Relaxed structures from a DFT study of HCl adsorbed on Si-terminated CoSi2(111)

They can include metastable forms and reference structures, such as a clean host or a free molecule. Learned potentials proposed many of the starting structures, and made any amorphous part.

A slab (ClCo36HSi72), relaxed in rev-vdW-DF2 with the first 54 atoms held:
110
Lattice="11.3475 0 0 -5.6737 9.8272 0 0 0 27.5" pbc="T T F"
Si 0 2.184 6
Si 3.783 2.184 6
Si 7.565 2.184 6
Si -1.891 5.46 6
Si 1.891 5.46 6
Si 5.674 5.46 6
Si -3.782 8.735 6
Si 0 8.735 6
Si 3.783 8.735 6
Co 1.891 1.092 6.772
Co 5.674 1.092 6.772
Co 9.456 1.092 6.772
Co 0 4.368 6.772
Co 3.783 4.368 6.772
Co 7.565 4.368 6.772
Co -1.891 7.643 6.772
Co 1.891 7.643 6.772
Co 5.674 7.643 6.772
Si 0 0 7.544
Si 3.783 0 7.544
Si 7.565 0 7.544
Si -1.891 3.276 7.544
Si 1.891 3.276 7.544
Si 5.674 3.276 7.544
Si -3.783 6.552 7.544
Si 0 6.552 7.544
Si 3.783 6.552 7.544
Si 1.891 1.092 9.088
Si 5.674 1.092 9.088
Si 9.456 1.092 9.088
Si 0 4.368 9.088
Si 3.783 4.368 9.088
Si 7.565 4.368 9.088
Si -1.891 7.643 9.088
Si 1.891 7.643 9.088
Si 5.674 7.643 9.088
Co 0 0 9.861
Co 3.783 0 9.861
Co 7.565 0 9.861
Co -1.891 3.276 9.861
Co 1.891 3.276 9.861
Co 5.674 3.276 9.861
Co -3.783 6.552 9.861
Co 0 6.552 9.861
Co 3.783 6.552 9.861
Si 0 2.184 10.633
Si 3.783 2.184 10.633
Si 7.565 2.184 10.633
Si -1.891 5.46 10.633
Si 1.891 5.46 10.633
Si 5.674 5.46 10.633
Si -3.782 8.735 10.633
Si 0 8.735 10.633
Si 3.783 8.735 10.633
Si -1.855 3.255 12.194
Si 1.928 3.255 12.193
Si 5.71 3.255 12.193
Si -3.746 6.531 12.193
Si 0.036 6.531 12.193
Si 3.819 6.531 12.193
Si -5.637 9.806 12.194
Si -1.855 9.806 12.193
Si 1.928 9.806 12.194
Co 0.033 2.165 12.938
Co 3.816 2.165 12.937
Co 7.598 2.165 12.938
Co -1.858 5.441 12.937
Co 1.925 5.441 12.937
Co 5.707 5.44 12.937
Co -3.749 8.716 12.938
Co 0.033 8.716 12.937
Co 3.816 8.716 12.938
Si 1.919 1.076 13.713
Si 5.702 1.076 13.713
Si 9.484 1.076 13.713
Si 0.028 4.352 13.713
Si 3.811 4.352 13.712
Si 7.593 4.352 13.713
Si -1.863 7.627 13.716
Si 1.919 7.627 13.713
Si 5.702 7.627 13.713
Si 0.029 2.167 15.256
Si 3.812 2.169 15.255
Si 7.595 2.167 15.257
Si -1.862 5.444 15.256
Si 1.922 5.442 15.255
Si 5.702 5.442 15.255
Si -3.752 8.718 15.256
Si 0.029 8.718 15.256
Si 3.812 8.719 15.256
Co 1.92 1.076 16.015
Co 5.702 1.076 16.015
Co 9.484 1.076 16.016
Co 0.028 4.352 16.015
Co 3.811 4.352 16.014
Co 7.593 4.352 16.015
Co -1.863 7.627 16.024
Co 1.919 7.627 16.015
Co 5.702 7.627 16.015
Si -1.869 3.264 16.698
Si 1.914 3.263 16.697
Si 5.696 3.263 16.698
Si -3.763 6.537 16.692
Si 0.026 6.537 16.692
Si 3.805 6.538 16.697
Si -5.65 9.814 16.699
Si -1.868 9.818 16.692
Si 1.913 9.814 16.698
H -1.871 7.627 18.674
Cl -1.883 7.625 19.988

A slab (ClCo36HSi72), relaxed in rev-vdW-DF2 with the first 54 atoms held:
110
Lattice="11.3475 0 0 -5.6737 9.8272 0 0 0 27.5" pbc="T T F"
Si 0 2.184 6
Si 3.783 2.184 6
Si 7.565 2.184 6
Si -1.891 5.46 6
Si 1.891 5.46 6
Si 5.674 5.46 6
Si -3.782 8.735 6
Si 0 8.735 6
Si 3.783 8.735 6
Co 1.891 1.092 6.772
Co 5.674 1.092 6.772
Co 9.456 1.092 6.772
Co 0 4.368 6.772
Co 3.783 4.368 6.772
Co 7.565 4.368 6.772
Co -1.891 7.643 6.772
Co 1.891 7.643 6.772
Co 5.674 7.643 6.772
Si 0 0 7.544
Si 3.783 0 7.544
Si 7.565 0 7.544
Si -1.891 3.276 7.544
Si 1.891 3.276 7.544
Si 5.674 3.276 7.544
Si -3.783 6.552 7.544
Si 0 6.552 7.544
Si 3.783 6.552 7.544
Si 1.891 1.092 9.088
Si 5.674 1.092 9.088
Si 9.456 1.092 9.088
Si 0 4.368 9.088
Si 3.783 4.368 9.088
Si 7.565 4.368 9.088
Si -1.891 7.643 9.088
Si 1.891 7.643 9.088
Si 5.674 7.643 9.088
Co 0 0 9.861
Co 3.783 0 9.861
Co 7.565 0 9.861
Co -1.891 3.276 9.861
Co 1.891 3.276 9.861
Co 5.674 3.276 9.861
Co -3.783 6.552 9.861
Co 0 6.552 9.861
Co 3.783 6.552 9.861
Si 0 2.184 10.633
Si 3.783 2.184 10.633
Si 7.565 2.184 10.633
Si -1.891 5.46 10.633
Si 1.891 5.46 10.633
Si 5.674 5.46 10.633
Si -3.782 8.735 10.633
Si 0 8.735 10.633
Si 3.783 8.735 10.633
Si -1.855 3.254 12.193
Si 1.927 3.255 12.194
Si 5.71 3.255 12.194
Si -3.746 6.53 12.193
Si 0.036 6.53 12.193
Si 3.819 6.53 12.194
Si -5.638 9.806 12.193
Si -1.855 9.806 12.193
Si 1.928 9.806 12.193
Co 0.033 2.164 12.937
Co 3.816 2.164 12.938
Co 7.598 2.164 12.938
Co -1.858 5.44 12.937
Co 1.924 5.44 12.938
Co 5.707 5.44 12.938
Co -3.749 8.716 12.937
Co 0.033 8.716 12.937
Co 3.816 8.716 12.937
Si 1.919 1.076 13.713
Si 5.702 1.076 13.713
Si 9.484 1.076 13.716
Si 0.028 4.351 13.713
Si 3.81 4.351 13.713
Si 7.593 4.351 13.713
Si -1.863 7.627 13.712
Si 1.919 7.627 13.713
Si 5.702 7.627 13.713
Si 0.029 2.166 15.256
Si 3.812 2.167 15.257
Si 7.595 2.166 15.256
Si -1.861 5.444 15.255
Si 1.921 5.442 15.257
Si 5.703 5.442 15.256
Si -3.752 8.717 15.255
Si 0.028 8.717 15.255
Si 3.812 8.719 15.256
Co 1.919 1.076 16.015
Co 5.702 1.075 16.015
Co 9.484 1.076 16.024
Co 0.028 4.351 16.015
Co 3.811 4.351 16.016
Co 7.593 4.351 16.015
Co -1.863 7.627 16.014
Co 1.919 7.627 16.015
Co 5.702 7.627 16.015
Si -1.869 3.266 16.692
Si 1.913 3.262 16.698
Si 5.697 3.262 16.699
Si -3.76 6.539 16.697
Si 0.022 6.538 16.698
Si 3.805 6.539 16.697
Si -5.648 9.812 16.692
Si -1.869 9.813 16.697
Si 1.911 9.812 16.692
H 9.481 1.09 18.671
Cl 9.477 1.098 19.986

A slab (ClCo36HSi72), relaxed in rev-vdW-DF2 with the first 54 atoms held:
110
Lattice="11.3475 0 0 -5.6737 9.8272 0 0 0 27.5" pbc="T T F"
Si 0 2.184 6
Si 3.783 2.184 6
Si 7.565 2.184 6
Si -1.891 5.46 6
Si 1.891 5.46 6
Si 5.674 5.46 6
Si -3.782 8.735 6
Si 0 8.735 6
Si 3.783 8.735 6
Co 1.891 1.092 6.772
Co 5.674 1.092 6.772
Co 9.456 1.092 6.772
Co 0 4.368 6.772
Co 3.783 4.368 6.772
Co 7.565 4.368 6.772
Co -1.891 7.643 6.772
Co 1.891 7.643 6.772
Co 5.674 7.643 6.772
Si 0 0 7.544
Si 3.783 0 7.544
Si 7.565 0 7.544
Si -1.891 3.276 7.544
Si 1.891 3.276 7.544
Si 5.674 3.276 7.544
Si -3.783 6.552 7.544
Si 0 6.552 7.544
Si 3.783 6.552 7.544
Si 1.891 1.092 9.088
Si 5.674 1.092 9.088
Si 9.456 1.092 9.088
Si 0 4.368 9.088
Si 3.783 4.368 9.088
Si 7.565 4.368 9.088
Si -1.891 7.643 9.088
Si 1.891 7.643 9.088
Si 5.674 7.643 9.088
Co 0 0 9.861
Co 3.783 0 9.861
Co 7.565 0 9.861
Co -1.891 3.276 9.861
Co 1.891 3.276 9.861
Co 5.674 3.276 9.861
Co -3.783 6.552 9.861
Co 0 6.552 9.861
Co 3.783 6.552 9.861
Si 0 2.184 10.633
Si 3.783 2.184 10.633
Si 7.565 2.184 10.633
Si -1.891 5.46 10.633
Si 1.891 5.46 10.633
Si 5.674 5.46 10.633
Si -3.782 8.735 10.633
Si 0 8.735 10.633
Si 3.783 8.735 10.633
Si -1.855 3.255 12.193
Si 1.928 3.255 12.194
Si 5.71 3.255 12.194
Si -3.746 6.53 12.194
Si 0.037 6.53 12.194
Si 3.819 6.53 12.194
Si -5.637 9.806 12.193
Si -1.855 9.806 12.194
Si 1.928 9.806 12.193
Co 0.034 2.164 12.938
Co 3.816 2.165 12.938
Co 7.598 2.164 12.937
Co -1.858 5.44 12.938
Co 1.925 5.44 12.938
Co 5.707 5.44 12.938
Co -3.749 8.716 12.938
Co 0.034 8.716 12.938
Co 3.816 8.716 12.937
Si 1.919 1.076 13.713
Si 5.702 1.076 13.713
Si 9.484 1.075 13.712
Si 0.028 4.351 13.713
Si 3.811 4.351 13.717
Si 7.593 4.351 13.713
Si -1.863 7.627 13.714
Si 1.92 7.627 13.713
Si 5.702 7.627 13.713
Si 0.028 2.165 15.255
Si 3.812 2.167 15.256
Si 7.596 2.166 15.255
Si -1.862 5.442 15.257
Si 1.921 5.442 15.256
Si 5.702 5.442 15.256
Si -3.753 8.718 15.257
Si 0.029 8.718 15.256
Si 3.812 8.719 15.255
Co 1.919 1.075 16.015
Co 5.702 1.076 16.015
Co 9.484 1.075 16.014
Co 0.028 4.351 16.015
Co 3.81 4.351 16.025
Co 7.593 4.351 16.015
Co -1.863 7.627 16.016
Co 1.92 7.627 16.015
Co 5.702 7.627 16.015
Si -1.869 3.262 16.697
Si 1.911 3.26 16.693
Si 5.699 3.26 16.692
Si -3.76 6.538 16.698
Si 0.023 6.538 16.699
Si 3.805 6.541 16.693
Si -5.652 9.814 16.698
Si -1.869 9.814 16.698
Si 1.914 9.814 16.697
H 3.817 4.359 18.683
Cl 3.83 4.372 19.996

A slab (ClCo36HSi72), relaxed in rev-vdW-DF2 with the first 54 atoms held:
110
Lattice="11.3475 0 0 -5.6737 9.8272 0 0 0 27.5" pbc="T T F"
Si 0 2.184 6
Si 3.783 2.184 6
Si 7.565 2.184 6
Si -1.891 5.46 6
Si 1.891 5.46 6
Si 5.674 5.46 6
Si -3.782 8.735 6
Si 0 8.735 6
Si 3.783 8.735 6
Co 1.891 1.092 6.772
Co 5.674 1.092 6.772
Co 9.456 1.092 6.772
Co 0 4.368 6.772
Co 3.783 4.368 6.772
Co 7.565 4.368 6.772
Co -1.891 7.643 6.772
Co 1.891 7.643 6.772
Co 5.674 7.643 6.772
Si 0 0 7.544
Si 3.783 0 7.544
Si 7.565 0 7.544
Si -1.891 3.276 7.544
Si 1.891 3.276 7.544
Si 5.674 3.276 7.544
Si -3.783 6.552 7.544
Si 0 6.552 7.544
Si 3.783 6.552 7.544
Si 1.891 1.092 9.088
Si 5.674 1.092 9.088
Si 9.456 1.092 9.088
Si 0 4.368 9.088
Si 3.783 4.368 9.088
Si 7.565 4.368 9.088
Si -1.891 7.643 9.088
Si 1.891 7.643 9.088
Si 5.674 7.643 9.088
Co 0 0 9.861
Co 3.783 0 9.861
Co 7.565 0 9.861
Co -1.891 3.276 9.861
Co 1.891 3.276 9.861
Co 5.674 3.276 9.861
Co -3.783 6.552 9.861
Co 0 6.552 9.861
Co 3.783 6.552 9.861
Si 0 2.184 10.633
Si 3.783 2.184 10.633
Si 7.565 2.184 10.633
Si -1.891 5.46 10.633
Si 1.891 5.46 10.633
Si 5.674 5.46 10.633
Si -3.782 8.735 10.633
Si 0 8.735 10.633
Si 3.783 8.735 10.633
Si -1.855 3.255 12.193
Si 1.927 3.255 12.194
Si 5.71 3.255 12.194
Si -3.747 6.531 12.193
Si 0.036 6.531 12.193
Si 3.818 6.531 12.194
Si -5.638 9.807 12.193
Si -1.855 9.807 12.193
Si 1.927 9.807 12.193
Co 0.032 2.165 12.937
Co 3.815 2.165 12.938
Co 7.598 2.165 12.938
Co -1.859 5.441 12.937
Co 1.924 5.441 12.938
Co 5.707 5.441 12.938
Co -3.75 8.716 12.937
Co 0.033 8.716 12.937
Co 3.815 8.717 12.938
Si 1.918 1.076 13.713
Si 5.701 1.076 13.713
Si 9.484 1.076 13.716
Si 0.027 4.352 13.713
Si 3.81 4.352 13.713
Si 7.593 4.352 13.713
Si -1.864 7.628 13.712
Si 1.919 7.628 13.713
Si 5.701 7.628 13.713
Si 0.028 2.167 15.256
Si 3.811 2.168 15.256
Si 7.594 2.167 15.256
Si -1.862 5.444 15.255
Si 1.92 5.443 15.257
Si 5.702 5.443 15.256
Si -3.752 8.718 15.255
Si 0.027 8.718 15.255
Si 3.811 8.719 15.256
Co 1.918 1.076 16.015
Co 5.701 1.076 16.015
Co 9.483 1.076 16.024
Co 0.027 4.352 16.015
Co 3.81 4.352 16.016
Co 7.592 4.352 16.015
Co -1.864 7.628 16.014
Co 1.918 7.628 16.015
Co 5.701 7.628 16.015
Si -1.87 3.266 16.693
Si 1.913 3.263 16.698
Si 5.696 3.263 16.699
Si -3.76 6.539 16.697
Si 0.021 6.539 16.698
Si 3.804 6.54 16.698
Si -5.648 9.813 16.692
Si -1.87 9.814 16.697
Si 1.91 9.813 16.692
H 9.481 1.052 18.674
Cl 9.475 1.022 19.989

A slab (ClCo36HSi72), relaxed in rev-vdW-DF2 with the first 54 atoms held:
110
Lattice="11.3475 0 0 -5.6737 9.8272 0 0 0 27.5" pbc="T T F"
Si 0 2.184 6
Si 3.783 2.184 6
Si 7.565 2.184 6
Si -1.891 5.46 6
Si 1.891 5.46 6
Si 5.674 5.46 6
Si -3.782 8.735 6
Si 0 8.735 6
Si 3.783 8.735 6
Co 1.891 1.092 6.772
Co 5.674 1.092 6.772
Co 9.456 1.092 6.772
Co 0 4.368 6.772
Co 3.783 4.368 6.772
Co 7.565 4.368 6.772
Co -1.891 7.643 6.772
Co 1.891 7.643 6.772
Co 5.674 7.643 6.772
Si 0 0 7.544
Si 3.783 0 7.544
Si 7.565 0 7.544
Si -1.891 3.276 7.544
Si 1.891 3.276 7.544
Si 5.674 3.276 7.544
Si -3.783 6.552 7.544
Si 0 6.552 7.544
Si 3.783 6.552 7.544
Si 1.891 1.092 9.088
Si 5.674 1.092 9.088
Si 9.456 1.092 9.088
Si 0 4.368 9.088
Si 3.783 4.368 9.088
Si 7.565 4.368 9.088
Si -1.891 7.643 9.088
Si 1.891 7.643 9.088
Si 5.674 7.643 9.088
Co 0 0 9.861
Co 3.783 0 9.861
Co 7.565 0 9.861
Co -1.891 3.276 9.861
Co 1.891 3.276 9.861
Co 5.674 3.276 9.861
Co -3.783 6.552 9.861
Co 0 6.552 9.861
Co 3.783 6.552 9.861
Si 0 2.184 10.633
Si 3.783 2.184 10.633
Si 7.565 2.184 10.633
Si -1.891 5.46 10.633
Si 1.891 5.46 10.633
Si 5.674 5.46 10.633
Si -3.782 8.735 10.633
Si 0 8.735 10.633
Si 3.783 8.735 10.633
Si -1.855 3.255 12.193
Si 1.927 3.255 12.193
Si 5.71 3.255 12.193
Si -3.746 6.53 12.194
Si 0.036 6.53 12.193
Si 3.818 6.53 12.194
Si -5.638 9.806 12.194
Si -1.855 9.806 12.193
Si 1.928 9.806 12.193
Co 0.033 2.165 12.938
Co 3.815 2.165 12.937
Co 7.598 2.165 12.937
Co -1.858 5.44 12.938
Co 1.924 5.44 12.937
Co 5.707 5.44 12.938
Co -3.749 8.716 12.938
Co 0.033 8.716 12.937
Co 3.815 8.716 12.938
Si 1.919 1.076 13.713
Si 5.702 1.076 13.712
Si 9.484 1.076 13.713
Si 0.028 4.352 13.716
Si 3.81 4.352 13.713
Si 7.593 4.352 13.713
Si -1.863 7.627 13.713
Si 1.919 7.627 13.713
Si 5.701 7.627 13.713
Si 0.029 2.168 15.256
Si 3.813 2.166 15.255
Si 7.593 2.166 15.255
Si -1.862 5.442 15.256
Si 1.92 5.442 15.256
Si 5.703 5.443 15.256
Si -3.753 8.718 15.256
Si 0.029 8.72 15.255
Si 3.812 8.718 15.257
Co 1.919 1.076 16.015
Co 5.701 1.076 16.014
Co 9.484 1.076 16.015
Co 0.027 4.352 16.024
Co 3.81 4.352 16.015
Co 7.593 4.351 16.015
Co -1.863 7.627 16.015
Co 1.919 7.627 16.015
Co 5.701 7.627 16.016
Si -1.872 3.261 16.693
Si 1.917 3.261 16.692
Si 5.696 3.263 16.697
Si -3.76 6.538 16.699
Si 0.022 6.542 16.692
Si 3.804 6.538 16.698
Si -5.651 9.815 16.698
Si -1.869 9.815 16.697
Si 1.913 9.814 16.698
H 0.023 4.369 18.676
Cl 0.018 4.382 19.99
